Relaxed structures from a DFT study of interstitial H near the interface of amorphous Al2O3 on amorphous In3GaZn2O8

They can include metastable forms and reference structures, such as a clean host or a free molecule. Learned potentials proposed many of the starting structures, and made any amorphous part.

A periodic cell (Al52Ga10HIn30O158Zn20, charge -1), relaxed in r2SCAN:
271
Lattice="11 0 0 0 11 0 0 0 26.1985" pbc="T T T"
O 7.635 9.554 0.218
O 0.346 10.068 0.153
In 8.192 3.555 0.307
In 2.514 3.842 0.534
O 5.562 7.236 0.617
H 2.798 1.41 0.95
Zn 4.458 10.772 0.865
O 5.945 3.196 1.046
O 9.287 5.076 1.038
Ga 5.736 5.321 0.998
Zn 7.654 0.466 1.059
In 3.465 7.426 1.122
In 9.447 9.035 1.063
O 1.318 7.756 1.153
O 3.854 5.235 1.361
In 0.096 6.037 1.418
O 9.018 2.103 1.608
Zn 10.937 2.411 1.603
O 3.149 1.982 1.727
O 3.34 9.58 1.779
Zn 1.378 9.784 1.891
O 5.96 0.167 2.114
O 1.005 3.933 2.202
O 9.432 7.433 2.386
O 0.82 0.762 2.527
O 8.846 10.501 2.53
In 5.378 2.083 2.676
O 6.519 5.595 2.704
Zn 8.451 5.662 2.709
O 3.887 7.172 3.207
Zn 4.118 5.123 3.399
Ga 10.316 0.023 3.537
Ga 2.306 1.484 3.454
Zn 8.827 2.653 3.495
O 0.536 6.442 3.596
O 0.237 9.389 3.595
In 4.161 9.3 3.731
O 7.132 1.862 3.905
O 4.674 3.406 4.044
O 9.403 4.416 3.988
Ga 10.167 7.669 4.115
O 6.131 8.888 4.076
O 3.593 0.349 4.182
In 7.226 10.642 4.186
In 0.615 4.353 4.277
Zn 2.255 7.028 4.35
In 6.395 6.843 4.548
O 10.011 1.47 4.572
O 2.638 5.191 4.781
O 1.737 2.513 4.864
O 8.514 7.074 4.987
O 2.85 8.64 5.288
Zn 1.093 9.457 5.394
O 8.838 10.124 5.542
In 6.239 2.837 5.575
O 6.789 4.944 5.64
O 10.811 8.036 5.888
O 6.272 0.444 5.97
Zn 4.247 0.5 6.04
In 8.925 4.915 6.052
In 3.011 3.931 6.303
O 0.108 4.807 6.27
O 5.143 6.94 6.259
In 9.139 1.015 6.468
Zn 1.142 1.553 6.525
O 4.431 2.393 6.564
O 8.068 2.905 6.706
In 8.848 8.359 6.855
O 1.098 10.626 6.878
Zn 0.35 6.518 7.088
In 3.852 8.211 7.191
Zn 5.829 5.46 7.298
O 10.569 2.024 7.48
O 9.329 6.362 7.638
O 4.241 10.286 7.613
O 2.075 2.776 7.779
O 1.742 7.712 7.909
O 7.135 8.713 7.994
In 6.391 10.727 8.001
O 4.12 4.713 8.079
Ga 0.895 9.43 8.242
O 8.328 0.53 8.372
In 3.98 2.512 8.695
In 7.754 2.745 8.829
O 10.137 9.101 8.803
O 5.915 1.683 8.89
O 6.789 4.794 8.899
In 0.331 2.994 9.114
Zn 8.595 5.573 9.252
O 4.35 8.012 9.291
O 9.404 3.828 9.729
Zn 2.248 7.468 9.857
In 6.55 8.149 9.943
O 1.779 9.631 9.863
In 3.915 10.103 9.882
O 3.21 1.077 10.024
In 4.809 5.19 10.055
In 9.204 0.028 10.186
O 6.045 10.205 10.214
O 10.789 1.322 10.39
O 1.783 3.705 10.419
O 8.488 7.157 10.432
Ga 10.139 8.013 10.363
Zn 1.432 0.412 10.671
O 4.612 3.227 10.71
O 0.512 6.871 10.675
Zn 5.935 1.625 10.913
O 7.92 1.657 10.884
O 3.187 6.272 11.087
O 6.01 6.453 11.195
Ga 2.976 2.7 11.547
O 9.848 9.479 11.544
In 9.228 2.926 11.855
In 1.411 5.265 11.876
O 3.721 9.515 12.013
Zn 7.86 6.349 12.165
O 2.068 1.248 12.327
In 4.476 7.458 12.303
O 10.801 4.009 12.5
O 5.28 1.215 12.686
O 7.978 4.508 12.681
O 6.245 8.564 12.678
Zn 5.523 10.335 12.736
O 2.877 4.017 12.854
O 9.998 1.385 13.317
Ga 9.918 8.919 13.312
O 8.695 7.52 13.537
Ga 0.818 1.421 13.614
In 2.443 9.463 13.639
O 0.621 8.35 13.756
O 3.388 7.529 14.014
O 0.934 5.622 14.096
Ga 5.877 1.994 14.208
Al 10.957 4.196 14.226
O 5.643 3.849 14.268
Al 7.456 4.168 14.318
Zn 3.81 4.442 14.371
O 7.681 2.385 14.51
In 7.135 8.53 14.571
O 1.287 10.927 14.587
O 6.357 10.479 14.667
O 0.935 2.843 14.767
O 9.394 9.894 14.829
Al 0.759 7.075 14.979
In 9.152 1.057 15.227
O 9.504 4.426 15.241
O 7.281 5.645 15.396
O 3.072 9.395 15.723
Al 3.64 7.644 15.845
O 5.24 1.559 15.949
O 4.039 5.765 15.889
O 10.217 7.242 15.891
O 5.622 7.677 15.926
Al 8.956 5.985 16.008
Al 6.154 0.063 16.296
O 3.008 3.522 16.288
O 1.93 6.91 16.257
Al 9.765 8.948 16.32
Al 1.816 10.519 16.264
Al 5.749 5.851 16.396
Al 1.236 2.632 16.53
O 8.08 8.428 16.63
O 10.399 2.043 16.723
Al 2.378 5.199 16.686
O 7.84 0.379 16.807
O 2.071 1.13 16.883
O 0.282 9.724 16.946
Al 4.534 2.866 16.956
O 0.665 4.331 17.031
O 5.71 4.188 17.244
Al 9.772 3.627 17.29
O 5.497 9.85 17.391
Al 6.523 8.276 17.482
O 8.882 5.214 17.614
O 8.031 2.912 17.779
O 3.87 7.763 17.864
O 6.588 6.424 17.967
Al 7.247 4.469 18.118
O 2.591 10.264 18.241
Al 7.919 1.262 18.333
Al 4.089 9.417 18.347
O 2.556 5.316 18.445
O 4.189 2.037 18.453
Al 2.531 1.141 18.713
Al 0.835 9.648 18.681
O 1.434 2.598 18.782
Al 2.698 6.984 18.929
O 10.199 3.53 19.131
Al 1.09 4.398 19.052
O 6.463 0.649 19.155
O 1.319 8.024 19.152
O 6.804 8.58 19.238
O 10.152 9.138 19.288
O 9.316 0.937 19.375
O 0.042 5.797 19.425
Al 10.877 1.898 19.512
O 0.776 0.247 19.551
Al 7.196 6.852 19.681
O 7.468 4.78 19.868
Al 9.422 5.079 19.878
Al 10.651 7.475 19.896
Al 5.054 1.586 19.959
O 8.909 6.852 20.008
O 4.525 9.412 20.144
Al 6.37 10.047 20.27
Al 9.493 10.412 20.27
O 3.32 0.927 20.416
O 3.41 6.842 20.54
O 5.886 2.893 20.928
O 1.82 4.343 20.887
O 5.915 6.458 20.864
O 7.97 10.236 21.04
O 0.439 1.946 21.267
Al 6.112 4.698 21.292
Al 4.811 7.823 21.303
O 5.556 0.421 21.375
Al 0.968 0.243 21.466
O 2.049 9.845 21.522
Al 3.757 10.524 21.484
O 9.813 4.682 21.577
Al 2.918 5.542 21.611
O 0.127 7.468 21.609
O 10.411 10.485 21.756
O 6.153 8.844 21.994
Al 1.372 3.129 22.09
Al 6.494 1.75 22.249
O 4.343 4.628 22.161
Al 1.682 8.183 22.375
Al 0.083 5.784 22.483
O 8.158 2.327 22.62
O 3.606 8.317 22.59
Al 7.577 9.605 22.631
O 7.156 4.905 22.802
O 1.864 6.332 22.781
Al 8.787 4.13 22.913
O 2.752 2.446 23.024
O 0.601 4.08 23.31
O 3.943 10.939 23.277
Al 10.47 10.05 23.447
O 7.052 0.122 23.519
O 1.06 0.435 23.487
Al 4.133 3.459 23.471
O 8.998 8.943 23.453
O 5.583 2.453 23.631
O 9.784 5.914 23.729
O 0.737 8.818 23.846
Al 2.69 0.919 24.004
O 4.98 6.472 24.047
Al 8.503 1.511 24.194
Al 6.542 5.837 24.205
Al 4.127 7.939 24.22
Al 5.425 10.812 24.252
Al 9.236 7.415 24.384
O 9.822 0.377 24.55
O 9.284 3.406 24.542
O 7.531 7.201 24.811
O 5.357 9.147 24.849
Al 10.993 3.912 24.935
O 3.996 3.463 25.245
Al 0.527 0.662 25.371
O 2.803 8.054 25.354
Al 5.623 2.535 25.538
O 5.047 0.814 25.631
O 7.422 1.804 25.58
O 6.613 4.732 25.572
Al 1.011 8.406 25.605
O 2.329 0.761 25.699
O 10.268 7.73 25.773
O 0.355 2.396 25.853
O 0.968 5.034 25.903
Al 6.569 8.297 25.853

A periodic cell (Al52Ga10HIn30O158Zn20, charge +1), relaxed in HSE06:
271
Lattice="11 0 0 0 11 0 0 0 26.1985" pbc="T T T"
O 7.543 9.448 0.234
O 0.326 10.052 0.213
In 8.182 3.45 0.308
H 8.98 5.959 0.377
In 2.6 3.745 0.646
O 5.547 7.221 0.648
Zn 6.87 0.149 0.833
Zn 3.533 0.318 0.772
O 9.237 5.241 0.97
O 5.963 3.107 1.058
Ga 5.753 5.347 1.056
In 3.482 7.49 1.11
In 9.393 9.109 1.085
O 1.321 7.719 1.152
O 3.885 5.22 1.407
In 0.237 5.986 1.531
Zn 0.08 2.405 1.604
O 9.201 2.428 1.708
O 3.253 9.664 1.764
O 3.27 2.029 1.907
Zn 1.316 9.714 1.965
O 1.039 4.006 2.292
O 9.52 7.46 2.382
O 5.823 0.1 2.451
O 0.848 0.802 2.585
O 8.855 10.528 2.558
In 5.355 2.116 2.75
O 6.569 5.655 2.741
Zn 8.483 5.791 2.875
O 3.932 7.247 3.165
Zn 4.112 5.152 3.421
Ga 10.313 0.082 3.53
Ga 2.344 1.536 3.493
Zn 8.856 2.718 3.559
O 0.239 9.441 3.644
In 4.262 9.451 3.595
O 0.6 6.499 3.652
O 7.152 1.948 3.932
O 9.461 4.502 4.022
O 4.752 3.496 4.14
Ga 10.219 7.74 4.122
O 6.134 8.928 4.209
In 7.249 10.701 4.178
O 3.516 0.346 4.295
Zn 2.356 7.086 4.348
In 0.662 4.41 4.359
O 10.015 1.49 4.613
In 6.396 6.902 4.6
O 2.676 5.243 4.849
O 1.766 2.573 4.899
O 8.537 7.127 4.94
O 2.94 8.708 5.236
Zn 1.179 9.481 5.407
In 6.295 2.883 5.604
O 8.831 10.173 5.577
O 6.854 5.003 5.672
O 10.824 8.095 5.899
O 6.341 0.501 5.996
Zn 4.317 0.52 6.056
In 8.956 4.951 6.083
In 3.092 3.911 6.292
O 0.108 4.86 6.31
O 5.122 6.915 6.263
In 9.156 1.045 6.499
Zn 1.162 1.587 6.55
O 4.504 2.411 6.602
O 8.095 2.945 6.74
In 8.876 8.408 6.84
O 1.124 10.658 6.882
Zn 0.354 6.58 7.091
In 3.884 8.259 7.136
Zn 5.848 5.465 7.316
O 10.584 2.087 7.468
O 9.318 6.409 7.627
O 4.31 10.289 7.597
O 2.119 2.804 7.78
O 1.775 7.762 7.861
O 7.155 8.727 7.942
In 6.435 10.751 8.005
O 4.152 4.71 8.087
Ga 0.916 9.464 8.238
O 8.361 0.547 8.401
In 4.003 2.51 8.711
O 10.166 9.112 8.774
O 5.951 1.705 8.927
In 7.764 2.771 8.851
O 6.806 4.812 8.91
In 0.344 2.995 9.129
O 4.37 8.018 9.216
Zn 8.616 5.586 9.254
O 9.412 3.833 9.715
Zn 2.237 7.508 9.822
O 1.822 9.625 9.841
In 6.544 8.131 9.855
In 3.963 10.076 9.866
O 3.287 1.027 9.974
In 4.776 5.207 10.054
In 9.239 0.093 10.216
O 6.081 10.158 10.159
O 10.882 1.269 10.303
Ga 10.116 8.054 10.341
O 1.773 3.773 10.396
O 8.47 7.192 10.4
O 0.486 6.906 10.624
Zn 1.536 0.428 10.664
O 4.576 3.255 10.71
Zn 5.931 1.645 10.933
O 7.947 1.684 10.888
O 3.171 6.321 11.048
O 5.972 6.507 11.124
O 9.808 9.512 11.517
Ga 2.943 2.827 11.575
In 9.166 2.982 11.903
In 1.371 5.338 11.853
O 3.706 9.526 12.014
Zn 7.818 6.42 12.157
O 2.08 1.355 12.299
In 4.454 7.474 12.291
O 10.808 3.996 12.433
O 7.912 4.557 12.624
O 5.33 1.213 12.694
O 6.196 8.534 12.724
O 2.873 4.152 12.844
Zn 5.492 10.324 12.815
O 10.001 1.407 13.297
Ga 9.889 8.971 13.306
O 8.663 7.589 13.507
Ga 0.821 1.453 13.594
O 0.591 8.389 13.741
In 2.437 9.436 13.653
O 0.843 5.681 14
O 3.381 7.518 14.006
Ga 5.883 2.036 14.211
Al 10.925 4.223 14.159
O 5.653 3.878 14.263
Al 7.491 4.214 14.302
Zn 3.824 4.476 14.382
O 7.691 2.413 14.452
O 1.335 10.961 14.548
In 7.095 8.502 14.6
O 0.91 2.889 14.739
O 6.33 10.449 14.685
O 9.395 9.94 14.824
O 9.418 4.488 15.049
Al 0.713 7.092 14.951
In 9.125 1.084 15.208
O 7.253 5.694 15.374
O 3.035 9.373 15.722
O 5.232 1.57 15.932
O 4.023 5.765 15.916
O 10.172 7.256 15.863
Al 3.608 7.623 15.851
Al 8.945 5.965 15.962
O 5.594 7.674 15.955
O 1.89 6.871 16.213
Al 1.796 10.528 16.249
Al 6.128 0.061 16.297
O 2.985 3.526 16.282
Al 9.735 8.963 16.3
Al 5.739 5.852 16.406
Al 1.195 2.644 16.498
O 8.049 8.477 16.623
O 10.358 2.069 16.687
Al 2.352 5.189 16.7
O 7.807 0.412 16.788
O 2.024 1.143 16.872
Al 4.521 2.873 16.948
O 0.264 9.722 16.919
O 0.621 4.315 17.048
O 5.711 4.184 17.236
Al 9.753 3.589 17.395
O 5.477 9.849 17.403
O 8.869 5.172 17.546
Al 6.51 8.274 17.491
O 8.017 2.901 17.835
O 3.822 7.752 17.861
O 6.596 6.41 17.976
Al 7.243 4.472 18.118
O 2.563 10.266 18.211
Al 7.892 1.244 18.335
Al 4.053 9.407 18.325
O 4.175 2.039 18.443
O 2.511 5.306 18.452
Al 0.805 9.62 18.649
Al 2.516 1.141 18.689
O 1.4 2.577 18.804
Al 2.672 6.967 18.939
Al 1.067 4.376 19.074
O 6.441 0.633 19.165
O 10.172 3.503 19.193
O 1.294 8.006 19.152
O 6.784 8.553 19.248
O 10.121 9.096 19.255
O 9.301 0.898 19.355
O 0.753 0.208 19.542
Al 10.86 1.861 19.527
O 0.006 5.756 19.476
Al 7.184 6.826 19.695
Al 5.039 1.572 19.945
O 7.463 4.764 19.881
Al 10.635 7.449 19.907
Al 9.4 5.048 19.978
O 8.892 6.822 20.056
O 4.493 9.392 20.128
Al 9.452 10.365 20.235
Al 6.34 10.024 20.261
O 3.319 0.906 20.388
O 3.401 6.792 20.534
O 1.805 4.317 20.9
O 5.906 6.423 20.891
O 5.87 2.875 20.954
O 7.937 10.23 21.039
O 0.418 1.901 21.268
Al 6.103 4.676 21.323
Al 4.781 7.795 21.271
Al 0.928 0.189 21.415
O 5.538 0.405 21.387
Al 3.757 10.514 21.453
Al 2.909 5.505 21.627
O 0.138 7.441 21.613
O 2.056 9.832 21.555
O 9.774 4.624 21.667
O 10.386 10.415 21.706
O 6.112 8.82 21.95
Al 1.338 3.101 22.083
O 4.326 4.586 22.215
Al 6.439 1.739 22.257
Al 1.674 8.143 22.385
Al 0.083 5.761 22.521
O 3.59 8.23 22.589
Al 7.531 9.546 22.599
O 8.113 2.226 22.744
O 1.86 6.297 22.799
O 7.14 4.815 22.857
O 2.723 2.4 23.003
Al 8.764 4.009 22.987
O 0.612 4.041 23.337
O 3.925 10.9 23.268
O 0.952 0.394 23.437
O 8.964 8.925 23.406
Al 10.456 10.008 23.395
Al 4.102 3.393 23.506
O 7.003 0.001 23.59
O 5.537 2.349 23.687
O 9.863 5.973 23.781
Al 2.591 0.839 23.861
O 0.703 8.783 23.864
Al 8.335 1.21 24.213
O 4.981 6.384 24.156
Al 4.084 7.836 24.213
Al 6.555 5.768 24.251
Al 5.343 10.724 24.303
Al 9.247 7.45 24.357
O 9.775 0.263 24.564
O 9.293 3.508 24.649
O 7.55 7.151 24.811
O 5.324 9.044 24.787
Al 0.038 3.848 24.965
Al 0.473 0.589 25.347
O 3.987 3.347 25.291
O 2.769 8.012 25.356
O 2.295 0.613 25.54
O 7.396 1.687 25.633
Al 5.582 2.42 25.588
Al 0.967 8.387 25.626
O 6.694 4.766 25.696
O 5.114 0.653 25.805
O 0.383 2.305 25.844
O 10.186 7.783 25.81
Al 6.508 8.209 25.795
O 1 4.91 26.014

A periodic cell (Al52Ga10HIn30O158Zn20, charge -1), relaxed in HSE06:
271
Lattice="11 0 0 0 11 0 0 0 26.1985" pbc="T T T"
O 7.573 9.46 0.17
O 0.308 10.047 0.19
In 8.155 3.519 0.412
H 7.074 5.526 0.587
Zn 3.614 0.389 0.73
In 2.737 3.842 0.661
Zn 6.913 0.213 0.75
O 5.452 7.606 0.819
O 6.098 3.059 1.054
O 9.286 5.105 1.125
In 3.369 7.597 1.124
O 1.244 7.708 1.128
In 9.359 9.073 1.09
Ga 5.795 5.839 1.348
In 0.126 5.958 1.434
O 3.971 5.344 1.474
Zn 0.106 2.474 1.555
O 9.24 2.295 1.705
O 3.219 9.759 1.759
O 3.334 2.076 1.907
Zn 1.299 9.814 1.933
O 1.119 4.016 2.286
O 5.873 0.103 2.448
O 9.423 7.51 2.458
O 0.885 0.843 2.565
O 8.866 10.503 2.59
In 5.428 2.147 2.716
Zn 8.434 5.752 2.761
O 6.485 5.879 3.09
O 3.851 7.364 3.164
Ga 10.339 0.137 3.469
Ga 2.382 1.585 3.463
Zn 8.921 2.739 3.523
Zn 4.187 5.223 3.499
O 0.576 6.528 3.644
O 0.256 9.481 3.643
In 4.278 9.492 3.562
O 7.206 1.982 3.953
O 4.79 3.503 4.146
O 9.445 4.522 4.073
Ga 10.216 7.772 4.138
In 7.271 10.739 4.164
O 3.499 0.365 4.313
In 0.668 4.463 4.317
Zn 2.313 7.143 4.335
O 6.096 9.026 4.37
O 10.061 1.492 4.627
In 6.482 7.038 4.821
O 1.788 2.615 4.884
O 2.714 5.305 4.872
O 8.588 7.188 5.102
O 2.953 8.732 5.28
Zn 1.207 9.543 5.378
In 6.327 2.929 5.601
O 8.806 10.187 5.638
O 6.882 5.033 5.808
O 10.88 8.139 5.92
Zn 4.349 0.558 6.038
O 6.364 0.562 6.016
In 8.991 4.992 6.103
In 3.091 3.911 6.263
O 0.157 4.87 6.309
O 5.163 6.963 6.422
In 9.146 1.068 6.481
Zn 1.154 1.608 6.498
O 4.527 2.451 6.614
O 8.126 2.957 6.767
In 8.933 8.444 6.896
O 1.176 10.681 6.893
Zn 0.4 6.597 7.073
In 3.87 8.316 7.159
Zn 5.843 5.447 7.4
O 10.602 2.039 7.491
O 4.324 10.344 7.628
O 9.393 6.424 7.691
O 2.126 2.808 7.762
O 1.795 7.777 7.899
O 7.2 8.763 8.013
In 6.45 10.772 7.996
O 4.149 4.709 8.15
Ga 0.941 9.481 8.226
O 8.369 0.564 8.41
In 4.011 2.534 8.706
O 10.191 9.148 8.802
O 5.952 1.711 8.936
In 7.777 2.767 8.855
O 6.827 4.792 8.991
In 0.37 2.993 9.108
Zn 8.637 5.584 9.269
O 4.358 8.084 9.274
O 9.441 3.826 9.717
Zn 2.277 7.524 9.839
O 1.826 9.661 9.846
In 6.542 8.172 9.899
In 3.963 10.136 9.877
O 3.259 1.087 10.013
In 4.816 5.18 10.105
In 9.255 0.079 10.196
O 6.076 10.206 10.206
Ga 10.141 8.047 10.342
O 10.861 1.308 10.353
O 1.8 3.744 10.393
O 8.489 7.2 10.415
O 0.522 6.92 10.648
Zn 1.503 0.427 10.679
O 4.611 3.237 10.74
Zn 5.959 1.634 10.937
O 7.961 1.664 10.897
O 3.194 6.308 11.065
O 5.988 6.522 11.147
O 9.826 9.51 11.521
Ga 2.965 2.762 11.559
In 1.408 5.31 11.839
In 9.215 2.962 11.859
O 3.699 9.54 12.028
Zn 7.84 6.392 12.144
O 2.08 1.31 12.324
In 4.456 7.495 12.287
O 10.835 3.989 12.418
O 7.922 4.523 12.582
O 5.318 1.22 12.698
O 6.203 8.558 12.706
O 2.878 4.093 12.836
Zn 5.494 10.339 12.802
O 10.007 1.403 13.306
Ga 9.892 8.956 13.299
O 8.663 7.575 13.497
Ga 0.823 1.431 13.611
O 0.594 8.374 13.734
In 2.433 9.439 13.661
O 0.871 5.664 13.993
O 3.378 7.514 13.998
Al 10.945 4.209 14.141
Ga 5.884 2.031 14.215
O 5.663 3.874 14.238
Al 7.509 4.199 14.265
Zn 3.825 4.449 14.368
O 7.688 2.402 14.459
In 7.096 8.503 14.583
O 1.317 10.94 14.573
O 0.921 2.876 14.737
O 6.333 10.45 14.682
O 9.397 9.924 14.813
Al 0.717 7.076 14.938
O 9.416 4.493 14.974
In 9.123 1.071 15.204
O 7.254 5.683 15.33
O 3.026 9.354 15.723
O 10.172 7.242 15.842
Al 3.604 7.602 15.844
O 5.232 1.557 15.932
O 4.019 5.743 15.894
Al 8.947 5.944 15.918
O 5.588 7.654 15.921
O 1.887 6.851 16.203
Al 6.132 0.05 16.303
O 2.987 3.506 16.276
Al 9.732 8.948 16.293
Al 1.792 10.504 16.275
Al 5.743 5.827 16.368
Al 1.197 2.627 16.501
O 8.043 8.464 16.594
O 10.362 2.054 16.67
Al 2.341 5.166 16.688
O 7.819 0.387 16.778
O 2.028 1.128 16.874
O 0.248 9.707 16.929
Al 4.517 2.854 16.953
O 0.616 4.298 17.024
O 5.718 4.16 17.202
Al 9.765 3.563 17.405
O 5.457 9.819 17.37
O 8.873 5.138 17.487
Al 6.502 8.249 17.46
O 8.027 2.872 17.814
O 3.806 7.722 17.842
O 6.606 6.388 17.923
Al 7.254 4.448 18.08
O 2.545 10.241 18.194
Al 7.896 1.22 18.332
Al 4.038 9.379 18.307
O 4.171 2.026 18.444
O 2.505 5.282 18.435
Al 2.508 1.123 18.704
Al 0.79 9.608 18.67
O 1.39 2.56 18.792
Al 2.651 6.943 18.929
O 6.436 0.604 19.113
Al 1.075 4.357 19.097
O 1.273 7.982 19.131
O 10.172 3.482 19.19
O 6.779 8.527 19.202
O 10.111 9.082 19.263
O 9.301 0.879 19.355
Al 10.86 1.837 19.549
O 0.001 5.738 19.455
O 0.749 0.188 19.564
Al 7.169 6.799 19.66
O 7.473 4.743 19.83
Al 5.05 1.547 19.948
Al 10.619 7.428 19.906
Al 9.395 5.029 19.98
O 8.88 6.801 20.017
O 4.463 9.347 20.092
Al 6.329 9.974 20.245
Al 9.447 10.348 20.25
O 3.303 0.886 20.373
O 3.343 6.77 20.53
O 5.834 6.375 20.767
O 1.821 4.293 20.89
O 5.882 2.83 20.95
O 7.926 10.19 21.02
Al 4.754 7.756 21.231
O 5.52 0.347 21.311
O 0.409 1.889 21.271
Al 6.105 4.642 21.275
Al 3.752 10.492 21.431
Al 0.919 0.166 21.493
O 2.051 9.782 21.525
O 9.8 4.62 21.649
O 0.1 7.42 21.617
Al 2.896 5.493 21.656
O 10.366 10.38 21.731
O 6.114 8.755 21.863
Al 1.338 3.086 22.085
O 4.339 4.607 22.245
Al 6.493 1.621 22.29
Al 1.659 8.131 22.386
Al 0.051 5.742 22.535
O 3.598 8.152 22.588
Al 7.468 9.542 22.602
O 8.112 2.316 22.711
O 7.162 4.979 22.697
O 1.819 6.291 22.802
O 2.734 2.415 22.983
Al 8.741 4.134 23.014
O 3.924 10.861 23.227
O 0.638 4.056 23.328
O 6.949 0.038 23.445
O 1.027 0.426 23.378
O 8.863 8.831 23.439
Al 10.329 9.912 23.407
Al 4.13 3.362 23.503
O 5.455 2.196 23.616
Al 2.648 0.853 23.844
O 9.737 5.865 23.765
O 0.67 8.795 23.841
Al 4.093 7.86 24.236
Al 8.635 1.582 24.27
Al 6.481 5.615 24.258
Al 5.369 10.82 24.271
O 4.953 6.378 24.377
Al 9.127 7.333 24.433
O 9.831 0.279 24.492
O 9.394 3.322 24.576
O 5.36 9.088 24.695
O 7.454 7.018 24.895
Al 0.111 3.77 24.962
O 6.744 4.095 25.055
Al 0.523 0.546 25.291
O 4.021 3.357 25.276
O 2.737 8.073 25.336
O 2.336 0.545 25.506
Al 5.773 2.571 25.499
O 7.535 1.636 25.633
Al 0.927 8.401 25.609
O 5.183 0.718 25.79
O 0.442 2.245 25.819
O 10.171 7.771 25.773
Al 6.48 8.247 25.771
O 1.057 4.867 25.985
